Relaxed point defects in HgGaSbTe (R3m)

Each is one defect in a periodic cell, named by the atoms that it adds and removes. Nearby atoms may have rearranged, and its site needn't be the most stable one. Unless it was free, the lattice is the bulk crystal's, which may come from another functional.

One interstitial Br atom (BrGa12Hg12Sb12Te12, charge -1), relaxed in r2SCAN+rVV10:
49
Lattice="-8.8442 2.5531 -7.4033 -2.211 -8.9358 -7.4033 -11.0552 1.2765 7.4033" pbc="T T T"
Hg -11.071 -6.358 -14.747
Sb -10.895 -6.293 -12.001
Ga -10.96 -3.75 -11.167
Te -4.529 -7.856 -8.682
Te -9.098 0.056 -8.714
Te -15.403 -3.874 -8.537
Te -11.015 -3.807 -8.536
Te -6.538 -3.76 -8.437
Hg -13.127 -5.323 -7.388
Hg -4.409 -5.473 -7.308
Hg -17.586 -5.099 -7.29
Hg -8.749 -5.075 -7.344
Hg -11.386 -1.172 -7.313
Hg -7.003 -1.055 -7.341
Hg -15.655 -1.421 -7.073
Ga -4.547 -2.628 -5.131
Sb -13.026 -4.888 -4.662
Sb -4.416 -5.212 -4.591
Sb -17.564 -5.088 -4.564
Sb -8.794 -5.075 -4.605
Sb -19.826 -1.168 -4.565
Sb -6.734 -1.219 -4.634
Sb -10.959 -1.145 -4.611
Sb -13.097 2.573 -4.583
Sb -15.484 -1.278 -4.403
Ga -15.186 -6.134 -3.861
Ga -6.636 -6.383 -3.777
Ga -10.961 -6.327 -3.75
Ga -8.846 -2.548 -3.783
Ga -13.136 -2.389 -3.818
Ga -15.276 1.311 -3.811
Ga -6.513 1.31 -3.771
Ga -17.702 -2.551 -3.656
Ga -10.855 1.383 -3.736
Br -3.031 -1.673 -3.346
Te -13.273 -2.766 -1.215
Te -4.809 -2.77 -1.198
Te -11.327 1.095 -1.173
Te -15.668 1.335 -1.204
Te -11.016 -6.382 -1.121
Te -8.82 -2.499 -1.139
Te -6.586 1.281 -1.14
Hg -8.936 0.177 0.002
Hg -10.959 -3.787 0.113
Hg -4.486 -0.35 0.125
Hg -14.217 -0.573 0.262
Sb -12.41 0.525 2.214
Sb -8.536 0.102 2.734
Ga -10.719 -1.122 3.514

One interstitial Br atom (BrGa12Hg12Sb12Te12, charge +1), relaxed in r2SCAN+rVV10:
49
Lattice="-8.8442 2.5531 -7.4033 -2.211 -8.9358 -7.4033 -11.0552 1.2765 7.4033" pbc="T T T"
Sb -11.007 -6.616 -12.138
Ga -10.851 -4.088 -11.253
Te -9.166 0.133 -8.853
Te -4.474 -7.588 -8.685
Te -15.372 -3.922 -8.621
Te -10.94 -3.852 -8.637
Te -6.527 -3.658 -8.571
Hg -13.063 -5.211 -7.421
Hg -17.632 -5.071 -7.388
Hg -8.657 -5.015 -7.35
Hg -15.397 -1.425 -7.381
Hg -11.167 -1.283 -7.37
Br -5.787 -2.772 -5.006
Sb -7.393 -0.603 -4.997
Sb -4.213 -5.477 -4.69
Sb -17.535 -5.061 -4.671
Sb -13.238 -5.124 -4.705
Sb -19.837 -1.341 -4.685
Sb -11.307 -1.263 -4.663
Sb -15.539 -1.229 -4.673
Sb -13.264 2.61 -4.656
Sb -8.797 -4.962 -4.637
Ga -15.387 -6.443 -3.891
Ga -10.985 -6.309 -3.891
Ga -13.427 -2.59 -3.879
Ga -9.085 -2.393 -3.853
Ga -15.439 1.311 -3.883
Ga -11.114 1.277 -3.866
Ga -6.618 -6.324 -3.831
Ga -17.642 -2.53 -3.793
Ga -3.708 -3.051 -3.679
Ga -6.38 1.386 -3.7
Te -11.035 -6.47 -1.261
Te -13.129 -2.659 -1.271
Te -8.748 -2.578 -1.264
Te -4.491 -2.52 -1.272
Te -11.077 1.2 -1.241
Te -15.449 1.299 -1.245
Te -6.639 1.334 -1.133
Hg -17.916 0.41 -0.362
Hg -13.314 -0.138 -0.085
Hg -13.345 -7.551 -0.038
Hg -10.842 -3.96 0.007
Hg -15.338 -3.743 0.009
Hg -8.854 -0.074 -0.008
Hg -4.376 0.06 0.034
Sb -13.134 -0.038 2.612
Sb -8.75 0.055 2.703
Ga -10.934 -1.283 3.372
